Relaxed structures from a DFT study of interstitial Ni at the Si core of the basal 90° Shockley partial in SiC (P63mc)

They can include metastable forms and reference structures, such as a clean host or a free molecule. Learned potentials proposed many of the starting structures, and made any amorphous part.

The defect in the dipole's cell (C448NiSi448, charge -1, net moment 0.9 μB), relaxed in r2SCAN:
897
Lattice="19.5527 -20.1928 -1.5565 17.7566 20.1928 1.5522 0 0 12.3107" pbc="T T T"
C 8.889 -5.505 -0.064
C 17.581 -17.967 -0.016
Si 19.372 -17.343 -0.009
C 19.458 -15.45 -0.012
Si 15.947 -14.796 -0.012
Si 21.246 -14.829 -0.013
C 15.976 -12.904 -0.013
C 21.289 -12.924 -0.014
Si 14.213 -12.274 -0.013
Si 19.517 -12.292 -0.013
Si 24.856 -12.315 -0.021
C 14.207 -10.4 -0.014
C 19.522 -10.398 -0.013
C 24.867 -10.403 -0.016
Si 12.432 -9.791 -0.015
Si 17.745 -9.768 -0.012
Si 23.084 -9.761 -0.014
Si 28.434 -9.768 -0.019
C 12.412 -7.917 -0.02
C 17.72 -7.875 -0.012
C 23.075 -7.851 -0.011
C 28.444 -7.841 -0.013
Si 8.883 -7.354 -0.036
Si 14.172 -7.284 -0.013
Si 19.489 -7.244 -0.01
Si 24.857 -7.208 -0.011
Si 30.236 -7.213 -0.02
C 14.129 -5.407 -0.01
C 19.434 -5.354 -0.009
C 24.828 -5.298 -0.007
C 30.263 -5.298 -0.025
Si 10.644 -4.888 -0.02
Si 5.408 -4.813 -0.023
Si 15.874 -4.75 -0.007
Si 21.199 -4.71 -0.01
Si 32.083 -4.693 -0.015
Si 26.621 -4.64 0.017
C 10.652 -3.057 -0.01
C 5.49 -2.928 -0.02
C 15.772 -2.858 0
C 21.078 -2.815 -0.013
C 32.168 -2.787 -0.021
Si 13.987 -2.255 0.002
Si 3.789 -2.238 0.009
Si 19.261 -2.2 -0.007
Si 24.647 -2.121 0.02
Si 30.383 -2.109 -0.035
C 13.782 -0.368 0.026
C 19.049 -0.314 -0.003
C 36.012 -0.307 -0.007
C 26.57 -2.719 0.064
C 4.053 -0.348 0.069
Si 5.93 0.243 0.122
Si 11.988 0.228 0.07
Si 27.172 0.564 0.306
Si 9.402 0.204 1.2
C 8.071 -3.029 1.361
Si 25.091 0.553 1.353
C 8.966 2.094 1.412
C 20.233 -17.982 1.531
C 22.122 -15.468 1.528
C 16.811 -15.433 1.526
Si 23.922 -14.854 1.521
Si 18.589 -14.813 1.525
C 13.332 -12.878 1.527
C 18.629 -12.914 1.526
C 23.958 -12.942 1.52
Si 16.863 -12.284 1.526
Si 22.182 -12.3 1.524
C 11.551 -10.409 1.525
C 16.862 -10.399 1.526
C 22.192 -10.398 1.525
C 27.541 -10.414 1.52
Si 9.775 -9.808 1.522
Si 15.087 -9.777 1.526
Si 20.409 -9.766 1.527
Si 25.761 -9.761 1.523
C 9.765 -7.943 1.51
C 15.063 -7.894 1.525
C 20.389 -7.866 1.528
C 25.762 -7.84 1.527
Si 11.53 -7.326 1.524
Si 16.824 -7.258 1.528
Si 22.165 -7.233 1.528
Si 27.55 -7.198 1.53
C 6.256 -5.458 1.514
C 11.509 -5.465 1.528
C 16.772 -5.373 1.531
C 22.114 -5.34 1.53
C 27.558 -5.283 1.538
Si 8.029 -4.878 1.456
Si 13.242 -4.788 1.528
Si 18.526 -4.728 1.531
Si 23.888 -4.692 1.529
Si 29.389 -4.669 1.529
C 2.888 -2.873 1.54
C 13.167 -2.898 1.541
C 18.411 -2.835 1.534
C 23.754 -2.801 1.526
C 29.475 -2.773 1.524
Si 6.371 -2.358 1.525
Si 11.395 -2.312 1.525
Si 16.608 -2.218 1.541
Si 21.926 -2.177 1.529
Si 33.12 -2.175 1.524
Si 27.687 -2.138 1.545
C 1.343 -0.319 1.549
C 21.682 -0.293 1.529
C 33.362 -0.285 1.499
Si 19.887 0.327 1.539
Si 35.162 0.335 1.521
Si 29.925 0.405 1.526
C 3.354 2.192 1.549
C 14.38 2.176 1.549
C 19.721 2.22 1.541
Si 5.179 2.794 1.541
Si 10.749 2.755 1.514
Si 16.151 2.819 1.545
Si 21.466 2.866 1.539
Si 31.864 2.895 1.54
C 5.25 4.695 1.534
C 10.688 4.657 1.529
C 16.067 4.71 1.541
C 21.396 4.751 1.543
C 31.928 4.782 1.542
Si 7.056 5.304 1.508
Si 12.469 5.313 1.538
Si 17.838 5.353 1.542
Si 28.432 5.461 1.545
C 7.081 7.226 1.525
C 12.446 7.223 1.539
C 17.799 7.249 1.542
C 23.12 7.282 1.546
C 28.43 7.325 1.541
Si 10.656 7.849 1.536
Si 16.014 7.867 1.542
Si 21.343 7.886 1.543
Si 26.654 7.916 1.547
C 10.66 9.767 1.539
C 16.008 9.762 1.542
C 21.33 9.764 1.541
C 26.645 9.777 1.537
Si 14.23 10.399 1.542
Si 19.559 10.394 1.542
Si 24.869 10.382 1.539
C 24.866 12.25 1.534
C 14.252 12.305 1.544
C 19.572 12.285 1.543
Si 16.041 12.927 1.544
Si 21.347 12.898 1.54
C 16.097 14.82 1.547
C 21.389 14.778 1.541
Si 17.892 15.448 1.547
C 11.153 -0.423 1.591
C 16.389 -0.333 1.558
Si 3.15 0.303 1.567
Si 14.568 0.283 1.582
C 30.088 2.297 1.556
C 24.916 2.392 1.55
Si 26.672 2.994 1.593
C 26.67 4.85 1.57
Si 23.148 5.403 1.55
C 18.005 17.343 1.553
Si 16.257 17.993 1.55
C 28.153 -0.235 1.681
C 6.744 -0.524 1.757
C 8.276 -0.529 2.471
Ni 26.276 -0.716 2.69
Si 8.807 -2.358 2.904
Si 8.883 -7.341 3.044
C 8.878 -5.481 3.019
Si 10.617 -4.832 3.048
C 30.817 -0.251 3.011
C 24.329 -0.242 3.048
Si 22.539 0.367 3.047
Si 32.565 0.361 3.047
Si 7.939 2.718 2.971
C 7.955 4.64 3.025
C 17.577 -17.967 3.064
Si 19.367 -17.344 3.066
C 19.456 -15.45 3.066
Si 15.956 -14.785 3.066
Si 21.244 -14.826 3.065
C 15.982 -12.898 3.066
C 21.288 -12.923 3.063
Si 14.214 -12.278 3.068
Si 19.516 -12.292 3.065
Si 24.858 -12.317 3.057
C 14.209 -10.404 3.066
C 19.522 -10.398 3.066
C 24.868 -10.404 3.062
Si 12.435 -9.796 3.063
Si 17.744 -9.769 3.066
Si 23.085 -9.763 3.064
Si 28.433 -9.766 3.062
C 12.419 -7.927 3.058
C 17.719 -7.876 3.067
C 23.074 -7.852 3.066
C 28.443 -7.839 3.07
Si 14.174 -7.285 3.062
Si 19.488 -7.245 3.067
Si 24.857 -7.209 3.066
Si 30.236 -7.213 3.073
C 14.132 -5.408 3.063
C 19.433 -5.355 3.07
C 24.828 -5.3 3.067
C 30.265 -5.298 3.082
Si 5.409 -4.819 3.063
Si 15.873 -4.748 3.07
Si 21.198 -4.713 3.07
Si 32.089 -4.701 3.072
Si 26.621 -4.637 3.067
C 5.495 -2.942 3.071
C 10.574 -2.938 3.055
C 15.769 -2.855 3.077
C 21.077 -2.819 3.072
C 32.184 -2.806 3.076
C 26.619 -2.739 3.094
Si 3.784 -2.248 3.079
Si 13.978 -2.249 3.084
Si 19.26 -2.201 3.074
Si 24.591 -2.156 3.056
Si 30.416 -2.116 3.067
C 3.972 -0.353 3.109
C 13.697 -0.368 3.139
C 19.042 -0.316 3.073
C 36.001 -0.305 3.073
Si 5.763 0.241 3.144
Si 0.504 0.321 3.092
Si 17.243 0.31 3.086
C 6.067 2.13 3.066
C 11.66 2.118 3.085
C 17.068 2.203 3.081
C 22.346 2.252 3.08
C 32.713 2.254 3.074
Si 2.486 2.827 3.09
Si 13.45 2.78 3.088
Si 18.823 2.842 3.078
Si 24.069 2.926 3.099
Si 34.49 2.87 3.075
Si 29.292 3.015 3.091
C 13.377 4.679 3.079
C 18.741 4.729 3.08
C 24.032 4.8 3.1
C 29.309 4.863 3.082
Si 9.758 5.275 3.063
Si 15.157 5.333 3.081
Si 20.501 5.373 3.082
Si 25.785 5.444 3.105
Si 31.08 5.441 3.08
C 9.761 7.204 3.073
C 15.123 7.236 3.081
C 20.464 7.261 3.082
C 25.772 7.311 3.089
Si 7.98 7.858 3.068
Si 13.334 7.857 3.08
Si 18.684 7.876 3.081
Si 23.996 7.903 3.085
Si 29.315 7.919 3.081
C 13.333 9.763 3.081
C 18.673 9.763 3.081
C 23.984 9.769 3.079
Si 11.554 10.414 3.079
Si 16.899 10.397 3.081
Si 22.212 10.389 3.08
C 11.57 12.337 3.082
C 16.919 12.294 3.082
C 22.217 12.269 3.079
Si 13.367 12.948 3.081
Si 18.7 12.916 3.082
Si 23.991 12.867 3.072
C 13.413 14.847 3.083
C 18.754 14.805 3.085
Si 20.539 15.427 3.083
Si 15.223 15.464 3.085
C 15.33 17.361 3.087
Si 18.911 17.979 3.093
Si 11.818 0.218 3.186
C 27.542 2.413 3.151
Si 27.896 0.623 3.476
Si 8.336 0.213 4.293
C 8.056 -3.008 4.495
Si 29.986 0.54 4.474
C 8.795 2.079 4.501
C 20.231 -17.98 4.605
Si 22.038 -17.36 4.61
C 22.122 -15.466 4.602
C 16.809 -15.436 4.605
Si 23.92 -14.854 4.595
Si 18.589 -14.812 4.606
C 13.327 -12.89 4.606
C 18.628 -12.914 4.605
C 23.958 -12.942 4.596
Si 16.862 -12.284 4.606
Si 22.182 -12.3 4.601
C 11.552 -10.41 4.602
C 16.862 -10.398 4.605
C 22.192 -10.398 4.603
C 27.54 -10.415 4.597
Si 9.775 -9.809 4.597
Si 15.087 -9.776 4.604
Si 20.41 -9.765 4.604
Si 25.761 -9.759 4.601
C 9.766 -7.945 4.582
C 15.062 -7.891 4.603
C 20.391 -7.864 4.606
C 25.761 -7.836 4.606
Si 11.529 -7.324 4.588
Si 16.824 -7.258 4.605
Si 22.168 -7.23 4.606
Si 27.545 -7.187 4.61
C 6.257 -5.464 4.596
C 11.507 -5.459 4.581
C 16.771 -5.372 4.608
C 22.122 -5.333 4.608
C 27.536 -5.254 4.621
Si 8.02 -4.868 4.555
Si 13.248 -4.799 4.602
Si 18.525 -4.728 4.609
Si 23.901 -4.687 4.612
Si 29.342 -4.615 4.607
C 2.891 -2.868 4.619
C 13.181 -2.919 4.612
C 18.409 -2.835 4.613
C 23.793 -2.788 4.623
C 29.353 -2.64 4.61
Si 11.414 -2.365 4.625
Si 6.375 -2.299 4.607
Si 16.609 -2.218 4.617
Si 21.938 -2.173 4.609
Si 33.13 -2.176 4.607
C 1.359 -0.32 4.639
C 16.402 -0.333 4.623
C 21.686 -0.292 4.583
C 33.361 -0.285 4.603
Si 14.593 0.285 4.64
Si 19.886 0.327 4.604
Si 35.161 0.337 4.615
Si 25.091 0.401 4.637
C 3.367 2.187 4.633
C 14.396 2.178 4.622
C 19.717 2.22 4.617
C 24.958 2.291 4.635
C 30.148 2.393 4.62
Si 10.68 2.682 4.597
Si 5.2 2.781 4.628
Si 16.159 2.823 4.62
Si 21.459 2.866 4.617
Si 31.9 2.938 4.618
C 10.655 4.617 4.609
C 5.257 4.685 4.614
C 16.072 4.712 4.619
C 21.393 4.752 4.621
C 31.946 4.81 4.618
Si 7.063 5.29 4.586
Si 12.451 5.293 4.615
Si 17.84 5.355 4.619
Si 23.142 5.416 4.626
Si 28.431 5.451 4.631
C 7.084 7.218 4.603
C 12.438 7.212 4.616
C 17.8 7.25 4.62
C 23.116 7.29 4.623
C 28.429 7.319 4.622
Si 10.654 7.85 4.613
Si 16.015 7.868 4.619
Si 21.34 7.889 4.621
Si 26.654 7.914 4.625
C 10.659 9.768 4.617
C 16.008 9.762 4.619
C 21.328 9.766 4.619
C 26.645 9.775 4.615
Si 14.23 10.401 4.619
Si 19.557 10.395 4.62
Si 24.87 10.384 4.616
C 14.252 12.308 4.621
C 19.571 12.284 4.621
C 24.867 12.254 4.611
Si 16.041 12.928 4.621
Si 21.346 12.897 4.619
C 16.096 14.821 4.623
C 21.389 14.777 4.62
Si 17.892 15.45 4.625
C 18.004 17.346 4.631
Si 16.254 17.994 4.627
Si 27.415 -2.09 4.696
C 6.591 -0.404 4.686
Si 3.177 0.298 4.664
Si 26.672 2.982 4.678
C 26.664 4.84 4.65
C 11.023 -0.536 4.835
C 26.904 -0.23 4.836
C 9.481 -0.556 5.511
Si 8.973 -2.387 5.969
C 17.582 -17.967 6.14
Si 19.373 -17.343 6.146
C 19.459 -15.451 6.143
Si 15.945 -14.797 6.143
Si 21.246 -14.829 6.142
C 15.975 -12.906 6.143
C 21.289 -12.924 6.141
Si 14.211 -12.277 6.143
Si 19.517 -12.292 6.143
Si 24.856 -12.315 6.134
C 14.207 -10.402 6.142
C 19.522 -10.398 6.143
C 24.867 -10.402 6.14
Si 12.432 -9.791 6.14
Si 17.745 -9.768 6.143
Si 23.085 -9.761 6.142
Si 28.434 -9.767 6.137
C 12.412 -7.917 6.135
C 17.72 -7.875 6.144
C 23.076 -7.85 6.145
C 28.443 -7.838 6.144
Si 8.884 -7.354 6.119
Si 14.172 -7.284 6.142
Si 19.489 -7.244 6.145
Si 24.859 -7.207 6.146
Si 30.236 -7.211 6.136
C 8.889 -5.505 6.091
C 14.129 -5.407 6.146
C 19.435 -5.353 6.147
C 30.263 -5.295 6.132
Si 10.644 -4.888 6.135
Si 5.408 -4.813 6.133
Si 15.874 -4.75 6.148
Si 21.199 -4.71 6.147
Si 32.084 -4.693 6.142
C 10.652 -3.057 6.145
C 5.49 -2.928 6.135
C 21.079 -2.814 6.148
C 32.169 -2.788 6.139
Si 30.385 -2.111 6.129
C 24.225 -0.266 6.128
C 36.012 -0.307 6.148
C 30.648 -0.219 6.078
Si 22.482 0.349 6.135
Si 32.504 0.371 6.124
C 11.687 2.119 6.141
Si 7.949 2.72 6.089
C 7.958 4.642 6.124
Si 9.759 5.28 6.143
Si 7.98 7.858 6.145
C 24.83 -5.296 6.154
Si 26.619 -4.629 6.184
C 15.772 -2.858 6.156
C 26.565 -2.696 6.25
Si 13.987 -2.255 6.158
Si 3.789 -2.238 6.164
Si 19.261 -2.2 6.152
Si 24.644 -2.121 6.176
C 13.782 -0.368 6.182
C 4.053 -0.348 6.225
C 19.05 -0.314 6.154
Si 11.988 0.228 6.225
Si 0.498 0.323 6.164
Si 17.237 0.309 6.166
C 6.099 2.138 6.182
C 17.065 2.202 6.162
C 22.344 2.246 6.152
C 32.703 2.255 6.154
C 27.516 2.356 6.229
Si 13.463 2.792 6.152
Si 18.823 2.839 6.159
Si 24.064 2.937 6.158
Si 29.273 2.948 6.176
Si 34.485 2.864 6.156
C 13.382 4.686 6.154
C 18.74 4.727 6.159
C 24.028 4.805 6.159
C 29.296 4.821 6.167
Si 15.159 5.336 6.156
Si 20.501 5.372 6.161
Si 25.784 5.446 6.181
Si 31.069 5.423 6.158
C 9.762 7.207 6.15
C 15.125 7.237 6.157
C 20.464 7.261 6.16
C 25.77 7.312 6.167
Si 13.335 7.856 6.154
Si 18.684 7.876 6.159
Si 23.995 7.903 6.162
Si 29.315 7.92 6.159
C 13.335 9.761 6.156
C 18.673 9.763 6.159
C 23.984 9.77 6.156
Si 11.556 10.409 6.157
Si 16.899 10.397 6.159
Si 22.212 10.389 6.157
C 11.576 12.326 6.161
C 16.919 12.295 6.16
C 22.217 12.268 6.156
Si 13.37 12.945 6.162
Si 18.7 12.917 6.16
Si 23.991 12.865 6.151
C 13.419 14.843 6.165
C 18.754 14.806 6.162
Si 20.539 15.429 6.161
Si 15.226 15.464 6.164
C 15.336 17.361 6.167
Si 18.913 17.979 6.173
Si 5.93 0.243 6.277
Si 27.167 0.541 6.547
Si 9.402 0.204 7.355
C 8.071 -3.029 7.516
Si 8.029 -4.878 7.611
Si 25.075 0.534 7.576
C 8.966 2.094 7.567
C 20.233 -17.983 7.687
C 22.122 -15.468 7.683
C 16.811 -15.433 7.681
Si 23.922 -14.854 7.676
Si 18.589 -14.813 7.68
C 13.33 -12.883 7.682
C 18.629 -12.914 7.681
C 23.958 -12.942 7.675
Si 16.862 -12.284 7.681
Si 22.183 -12.299 7.679
C 11.551 -10.41 7.68
C 16.862 -10.399 7.681
C 22.192 -10.397 7.681
C 27.541 -10.414 7.676
Si 9.775 -9.808 7.678
Si 15.087 -9.778 7.681
Si 20.41 -9.765 7.682
Si 25.761 -9.761 7.679
C 9.765 -7.943 7.665
C 15.063 -7.894 7.68
C 20.391 -7.864 7.684
C 25.763 -7.839 7.684
Si 11.53 -7.326 7.68
Si 16.824 -7.258 7.683
Si 22.167 -7.23 7.684
Si 27.551 -7.195 7.687
C 6.256 -5.458 7.669
C 11.508 -5.465 7.683
C 16.771 -5.373 7.686
C 22.118 -5.334 7.686
C 27.559 -5.276 7.698
Si 13.241 -4.788 7.684
Si 18.526 -4.728 7.687
Si 23.892 -4.681 7.69
Si 29.386 -4.661 7.685
C 2.888 -2.873 7.695
C 13.166 -2.897 7.696
C 18.409 -2.835 7.69
C 23.774 -2.787 7.695
C 29.457 -2.764 7.686
Si 6.371 -2.358 7.68
Si 11.395 -2.311 7.68
Si 16.608 -2.218 7.697
Si 21.936 -2.177 7.69
Si 33.122 -2.176 7.682
C 11.153 -0.423 7.746
C 1.343 -0.319 7.704
C 16.388 -0.333 7.713
C 21.684 -0.295 7.689
C 33.364 -0.285 7.655
Si 3.15 0.303 7.722
Si 14.567 0.283 7.738
Si 19.888 0.326 7.697
Si 35.163 0.335 7.677
Si 29.933 0.394 7.678
C 3.354 2.192 7.705
C 14.38 2.176 7.704
C 19.723 2.219 7.697
C 30.087 2.287 7.711
C 24.908 2.389 7.709
Si 5.179 2.794 7.697
Si 10.749 2.755 7.67
Si 16.151 2.819 7.7
Si 21.468 2.864 7.696
Si 31.863 2.892 7.696
C 5.25 4.695 7.69
C 10.688 4.657 7.684
C 16.067 4.71 7.697
C 21.396 4.749 7.7
C 26.666 4.849 7.728
C 31.926 4.779 7.697
Si 7.056 5.304 7.663
Si 12.468 5.313 7.693
Si 17.838 5.353 7.697
Si 23.147 5.404 7.707
Si 28.429 5.457 7.702
C 7.081 7.226 7.68
C 12.446 7.223 7.694
C 17.799 7.249 7.697
C 23.119 7.283 7.702
C 28.428 7.323 7.697
Si 10.656 7.85 7.691
Si 16.013 7.867 7.697
Si 21.342 7.886 7.699
Si 26.654 7.916 7.702
C 10.659 9.768 7.695
C 16.008 9.762 7.698
C 21.329 9.764 7.697
C 26.645 9.777 7.692
Si 14.23 10.399 7.697
Si 19.558 10.395 7.697
Si 24.869 10.383 7.694
C 24.866 12.25 7.689
C 14.253 12.305 7.699
C 19.572 12.285 7.698
Si 16.041 12.927 7.7
Si 21.347 12.898 7.696
C 16.097 14.82 7.702
C 21.389 14.779 7.697
Si 17.892 15.448 7.703
C 18.005 17.342 7.709
Si 16.257 17.993 7.706
Si 27.663 -2.096 7.762
Si 26.663 2.994 7.758
C 6.744 -0.524 7.913
C 28.164 -0.243 7.889
C 8.276 -0.529 8.626
Si 8.807 -2.358 9.06
Si 7.939 2.718 9.126
C 17.577 -17.967 9.219
Si 19.367 -17.344 9.221
C 19.456 -15.45 9.221
Si 15.955 -14.785 9.22
Si 21.244 -14.826 9.22
C 15.982 -12.898 9.221
C 21.288 -12.923 9.218
Si 14.214 -12.278 9.222
Si 19.516 -12.291 9.22
Si 24.858 -12.317 9.212
C 14.209 -10.404 9.22
C 19.522 -10.398 9.221
C 24.868 -10.404 9.217
Si 12.435 -9.796 9.218
Si 17.744 -9.769 9.221
Si 23.085 -9.761 9.22
Si 28.434 -9.767 9.217
C 12.418 -7.927 9.213
C 17.72 -7.876 9.222
C 23.076 -7.849 9.222
C 28.445 -7.84 9.224
Si 8.883 -7.341 9.199
Si 14.174 -7.285 9.217
Si 19.489 -7.244 9.223
Si 24.859 -7.206 9.222
Si 30.236 -7.212 9.227
C 8.878 -5.481 9.174
C 14.132 -5.408 9.218
C 19.434 -5.354 9.225
C 24.832 -5.296 9.223
C 30.265 -5.296 9.236
Si 5.409 -4.819 9.219
Si 10.617 -4.832 9.203
Si 15.873 -4.748 9.225
Si 21.199 -4.711 9.225
Si 32.089 -4.701 9.227
Si 26.623 -4.629 9.226
C 5.495 -2.942 9.227
C 10.574 -2.938 9.21
C 15.768 -2.855 9.232
C 21.078 -2.819 9.227
C 32.185 -2.807 9.231
C 26.572 -2.696 9.227
Si 3.784 -2.248 9.234
Si 13.978 -2.249 9.24
Si 19.261 -2.201 9.23
Si 24.682 -2.122 9.204
Si 30.416 -2.115 9.223
C 19.04 -0.317 9.229
C 30.822 -0.252 9.169
C 36.001 -0.305 9.229
C 24.401 -0.239 9.163
Si 0.504 0.321 9.248
Si 17.243 0.309 9.241
Si 22.55 0.357 9.207
Si 32.566 0.36 9.205
C 6.067 2.13 9.221
C 11.66 2.118 9.24
C 17.068 2.203 9.237
C 22.353 2.246 9.237
C 32.714 2.254 9.229
Si 2.486 2.827 9.245
Si 13.45 2.78 9.244
Si 18.823 2.842 9.234
Si 34.491 2.869 9.231
Si 29.28 2.997 9.245
C 7.955 4.639 9.18
C 13.377 4.679 9.235
C 18.741 4.729 9.235
C 29.303 4.851 9.236
Si 9.758 5.275 9.219
Si 15.156 5.333 9.237
Si 20.5 5.372 9.237
Si 31.076 5.435 9.236
C 9.761 7.204 9.229
C 15.123 7.236 9.236
C 20.464 7.261 9.237
C 25.771 7.314 9.244
Si 7.98 7.858 9.223
Si 13.334 7.857 9.235
Si 18.684 7.876 9.236
Si 23.995 7.904 9.24
Si 29.315 7.918 9.236
C 13.333 9.763 9.236
C 18.673 9.763 9.236
C 23.984 9.77 9.234
Si 11.554 10.414 9.234
Si 16.899 10.397 9.236
Si 22.212 10.39 9.235
C 11.57 12.337 9.238
C 16.92 12.294 9.238
C 22.217 12.269 9.234
Si 13.368 12.947 9.237
Si 18.7 12.916 9.238
Si 23.991 12.868 9.227
C 13.414 14.846 9.238
C 18.754 14.805 9.24
Si 20.539 15.427 9.238
Si 15.223 15.464 9.241
C 15.331 17.361 9.242
Si 18.911 17.979 9.248
C 3.972 -0.353 9.264
C 13.697 -0.368 9.294
Si 5.763 0.241 9.299
Si 11.818 0.218 9.341
C 27.528 2.376 9.299
Si 24.07 2.929 9.259
C 24.031 4.802 9.256
Si 25.784 5.448 9.26
Si 27.881 0.56 9.589
Si 8.336 0.213 10.448
C 8.056 -3.008 10.65
Si 29.97 0.54 10.627
C 9.766 -7.945 10.738
Si 11.529 -7.324 10.743
C 11.507 -5.459 10.736
Si 8.02 -4.868 10.71
C 21.685 -0.295 10.736
C 8.795 2.079 10.657
Si 7.063 5.29 10.741
C 20.231 -17.98 10.761
Si 22.038 -17.36 10.765
C 22.122 -15.466 10.757
C 16.809 -15.436 10.76
Si 23.92 -14.854 10.75
Si 18.589 -14.812 10.761
C 13.329 -12.887 10.761
C 18.629 -12.914 10.76
C 23.958 -12.942 10.751
Si 16.863 -12.283 10.761
Si 22.182 -12.3 10.756
C 11.552 -10.41 10.757
C 16.862 -10.398 10.76
C 22.192 -10.398 10.758
C 27.54 -10.415 10.752
Si 9.775 -9.809 10.753
Si 15.087 -9.775 10.759
Si 20.411 -9.765 10.759
Si 25.761 -9.76 10.756
C 15.062 -7.891 10.758
C 20.392 -7.863 10.761
C 25.762 -7.837 10.76
Si 16.824 -7.258 10.76
Si 22.17 -7.227 10.761
Si 27.547 -7.189 10.762
C 6.257 -5.464 10.751
C 16.77 -5.373 10.763
C 22.124 -5.329 10.763
C 27.539 -5.26 10.771
Si 13.248 -4.799 10.758
Si 18.525 -4.728 10.764
Si 23.903 -4.674 10.761
Si 29.341 -4.614 10.761
C 2.891 -2.868 10.775
C 13.181 -2.919 10.768
C 18.408 -2.836 10.767
C 23.81 -2.772 10.759
C 29.341 -2.638 10.757
Si 11.414 -2.365 10.78
Si 6.375 -2.299 10.762
Si 16.609 -2.219 10.771
Si 21.95 -2.175 10.76
Si 33.131 -2.175 10.761
Si 27.384 -2.073 10.815
C 6.591 -0.404 10.842
C 1.36 -0.32 10.795
C 16.401 -0.333 10.778
C 33.361 -0.284 10.761
Si 3.177 0.298 10.82
Si 14.592 0.285 10.795
Si 19.887 0.325 10.757
Si 35.161 0.337 10.772
Si 25.117 0.383 10.76
C 3.367 2.187 10.788
C 14.395 2.178 10.777
C 19.718 2.219 10.772
C 24.96 2.285 10.788
C 30.148 2.391 10.772
Si 10.68 2.682 10.752
Si 5.2 2.781 10.783
Si 16.159 2.822 10.775
Si 21.462 2.863 10.773
Si 31.899 2.936 10.77
Si 26.673 2.98 10.823
C 10.655 4.617 10.764
C 5.257 4.685 10.769
C 16.072 4.712 10.774
C 21.393 4.75 10.776
C 26.664 4.84 10.8
C 31.945 4.809 10.772
Si 12.451 5.293 10.771
Si 17.84 5.355 10.774
Si 23.141 5.417 10.782
Si 28.431 5.449 10.784
C 7.084 7.218 10.758
C 12.438 7.212 10.772
C 17.8 7.25 10.775
C 23.115 7.291 10.779
C 28.429 7.318 10.777
Si 10.654 7.85 10.768
Si 16.015 7.868 10.774
Si 21.34 7.89 10.776
Si 26.654 7.915 10.78
C 10.659 9.767 10.772
C 16.008 9.762 10.775
C 21.328 9.766 10.774
C 26.645 9.775 10.77
Si 14.23 10.401 10.774
Si 19.557 10.395 10.775
Si 24.87 10.384 10.771
C 14.252 12.308 10.776
C 19.571 12.284 10.776
C 24.867 12.254 10.766
Si 16.041 12.928 10.777
Si 21.346 12.897 10.774
C 16.097 14.821 10.779
C 21.389 14.777 10.775
Si 17.892 15.45 10.78
C 18.005 17.346 10.786
Si 16.255 17.994 10.783
C 26.891 -0.244 10.923
C 11.023 -0.536 10.99
C 9.481 -0.556 11.667
Si 8.973 -2.387 12.124
C 30.64 -0.215 12.236
Si 7.949 2.719 12.244
C 24.22 -0.273 12.252
Si 0.498 0.323 12.32
Si 17.237 0.309 12.32
Si 22.483 0.347 12.284
Si 32.498 0.373 12.28
C 6.099 2.138 12.337
C 11.687 2.119 12.296
C 17.065 2.202 12.317
C 22.346 2.245 12.308
C 32.701 2.256 12.309
Si 13.463 2.792 12.307
Si 18.822 2.839 12.313
Si 24.067 2.937 12.309
Si 34.484 2.865 12.31
Si 29.282 2.958 12.324
C 7.958 4.642 12.28
C 13.382 4.686 12.31
C 18.74 4.728 12.314
C 24.029 4.805 12.313
C 29.302 4.829 12.321
Si 9.759 5.279 12.299
Si 15.159 5.336 12.311
Si 20.501 5.372 12.315
Si 25.786 5.444 12.334
Si 31.072 5.427 12.313
C 9.762 7.207 12.306
C 15.125 7.237 12.312
C 20.464 7.261 12.315
C 25.771 7.311 12.321
Si 7.98 7.858 12.3
Si 13.335 7.856 12.31
Si 18.684 7.876 12.314
Si 23.995 7.903 12.317
Si 29.316 7.92 12.313
C 13.335 9.761 12.311
C 18.673 9.763 12.314
C 23.984 9.769 12.311
Si 11.556 10.409 12.311
Si 16.899 10.397 12.314
Si 22.212 10.389 12.313
C 11.576 12.326 12.315
C 16.919 12.295 12.315
C 22.217 12.268 12.312
Si 13.37 12.945 12.317
Si 18.7 12.917 12.315
Si 23.991 12.865 12.307
C 13.419 14.843 12.32
C 18.754 14.806 12.317
Si 20.539 15.429 12.317
Si 15.226 15.464 12.319
C 15.337 17.361 12.322
Si 18.913 17.979 12.328
C 27.532 2.377 12.364
